Relaxed structures: Fm-3m KBr(100) on Fm-3m AgBr(100)

4 cells of KBr(100) on 5 of AgBr(100), with [01-1] along [01-3]; the film is strained by −2.0% and −2.0% in the plane and +0.5% along its normal. The learned potential PET-MAD placed the film on the substrate, for up to three pairs of terminations. DFT then relaxed up to 6 Å on each side of the interface, with the rest of the substrate held and the rest of the film rigid, and the same atoms of each slab alone.

The interface (40 Ag, 64 Br and 24 K atoms), relaxed in r2SCAN+rVV10:
128
Lattice="4.0586 8.1172 0 -8.1172 4.0586 0 0 0 53.76" pbc="T T F"
Br -0.004 0.018 6.893
Br -4.062 4.076 6.893
Br -0.004 4.076 6.893
Br -4.062 8.135 6.893
Br -0.004 8.135 6.893
Ag -2.031 2.046 7.191
Ag -6.089 6.104 7.191
Ag -2.031 6.104 7.191
Ag 2.028 6.104 7.191
Ag -2.031 10.163 7.191
Ag -8.111 4.068 9.751
Ag -4.052 4.068 9.751
Ag 0.006 4.068 9.751
Ag -4.052 8.127 9.751
Ag 0.006 8.127 9.751
Br -2.023 2.041 9.966
Br -6.082 6.1 9.966
Br -2.023 6.1 9.966
Br 2.035 6.1 9.966
Br -2.023 10.158 9.966
Br 0 0 12.783
Ag -2.029 2.029 12.783
Br -4.059 4.059 12.783
Br 0 4.059 12.783
Ag -6.088 6.088 12.783
Ag -2.029 6.088 12.783
Ag 2.029 6.088 12.783
Br -4.059 8.117 12.783
Br 0 8.117 12.783
Ag -2.029 10.146 12.783
Ag 0 0 15.653
Br -2.029 2.029 15.653
Ag -4.059 4.059 15.653
Ag 0 4.059 15.653
Br -6.088 6.088 15.653
Br -2.029 6.088 15.653
Br 2.029 6.088 15.653
Ag -4.059 8.117 15.653
Ag 0 8.117 15.653
Br -2.029 10.146 15.653
Br 0 0 18.523
Ag -2.029 2.029 18.523
Br -4.059 4.059 18.523
Br 0 4.059 18.523
Ag -6.088 6.088 18.523
Ag -2.029 6.088 18.523
Ag 2.029 6.088 18.523
Br -4.059 8.117 18.523
Br 0 8.117 18.523
Ag -2.029 10.146 18.523
Ag 0 0 21.393
Br -2.029 2.029 21.393
Ag -4.059 4.059 21.393
Ag 0 4.059 21.393
Br -6.088 6.088 21.393
Br -2.029 6.088 21.393
Br 2.029 6.088 21.393
Ag -4.059 8.117 21.393
Ag 0 8.117 21.393
Br -2.029 10.146 21.393
Br 0.016 0.049 24.187
Br 0.011 4.019 24.238
Br 0.002 8.013 24.167
Ag -2.099 2.029 24.337
Ag -2.068 5.995 24.292
Ag 2.113 6.013 24.316
Ag -6.03 6.107 24.287
Ag -2.023 10.116 24.304
Br -4.108 4.054 24.366
Br -3.998 8.074 24.379
Ag 0.005 0.298 26.926
Ag -0.048 8.023 26.898
Ag 0.21 4.247 27.014
Br -2.248 2.002 27.174
Br 2.272 6.237 27.153
Br -2.053 10.168 27.164
Br -1.91 5.928 27.255
Br -6.105 6.268 27.291
Ag -4.162 4.067 27.54
Ag -3.9 8.117 27.545
Br -4.907 3.948 30.284
Br -3.07 7.948 30.279
K 0.111 8.982 30.293
K -4.014 10.994 30.277
K -1.881 4.882 30.447
K -6.081 6.959 30.523
Br -0.901 1.825 30.606
Br 1.05 5.941 30.608
K -4.988 3.895 33.675
Br -1.962 4.917 33.73
K -2.971 7.954 33.669
Br 0.051 8.98 33.663
Br -3.954 10.99 33.666
K -0.944 1.856 33.764
K 1.1 5.938 33.763
Br -6 6.935 33.761
Br -0.932 1.866 36.998
Br -4.991 3.895 36.998
K -1.947 4.91 36.998
Br 1.097 5.925 36.998
K -6.005 6.939 36.998
Br -2.962 7.954 36.998
K 0.083 8.969 36.998
K -3.976 10.998 36.998
K -0.932 1.866 40.288
K -4.991 3.895 40.288
Br -1.947 4.91 40.288
K 1.097 5.925 40.288
Br -6.005 6.939 40.288
K -2.962 7.954 40.288
Br 0.083 8.969 40.288
Br -3.976 10.998 40.288
Br -0.926 1.873 43.567
Br -4.985 3.903 43.567
K -1.939 4.916 43.577
Br 1.103 5.932 43.567
K -5.997 6.945 43.577
Br -2.955 7.961 43.567
K 0.091 8.975 43.577
K -3.968 11.004 43.577
K -0.932 1.87 46.84
K -4.991 3.899 46.84
K 1.097 5.928 46.84
K -2.962 7.958 46.84
Br -1.948 4.917 46.867
Br -6.006 6.946 46.867
Br 0.082 8.975 46.867
Br -3.977 11.005 46.867

The strained slab of Fm-3m KBr(100) alone (24 Br and 24 K atoms), relaxed in r2SCAN+rVV10:
48
Lattice="4.0586 8.1172 0 -8.1172 4.0586 0 0 0 30.24" pbc="T T F"
Br -0.936 1.88 6.896
Br -4.992 3.911 6.902
K -1.947 4.919 6.929
Br 1.098 5.936 6.898
K -6.009 6.949 6.938
Br -2.965 7.963 6.901
K 0.08 8.979 6.925
K -3.976 11.006 6.92
K -0.932 1.868 10.189
K -4.99 3.899 10.185
Br -1.947 4.916 10.198
K 1.099 5.93 10.189
Br -6.006 6.945 10.201
K -2.961 7.958 10.183
Br 0.082 8.975 10.198
Br -3.975 11.003 10.196
Br -0.932 1.866 13.475
Br -4.991 3.895 13.475
K -1.947 4.91 13.475
Br 1.097 5.925 13.475
K -6.005 6.939 13.475
Br -2.962 7.954 13.475
K 0.083 8.969 13.475
K -3.976 10.998 13.475
K -0.932 1.866 16.764
K -4.991 3.895 16.764
Br -1.947 4.91 16.764
K 1.097 5.925 16.764
Br -6.005 6.939 16.764
K -2.962 7.954 16.764
Br 0.083 8.969 16.764
Br -3.976 10.998 16.764
Br -0.926 1.873 20.043
Br -4.985 3.903 20.043
Br 1.103 5.932 20.043
Br -2.955 7.961 20.043
K -1.939 4.916 20.054
K -5.997 6.945 20.054
K 0.091 8.975 20.054
K -3.968 11.004 20.054
K -0.932 1.87 23.316
K -4.991 3.899 23.316
Br -1.948 4.917 23.344
K 1.097 5.928 23.316
Br -6.006 6.946 23.344
K -2.962 7.958 23.316
Br 0.082 8.975 23.344
Br -3.977 11.005 23.344
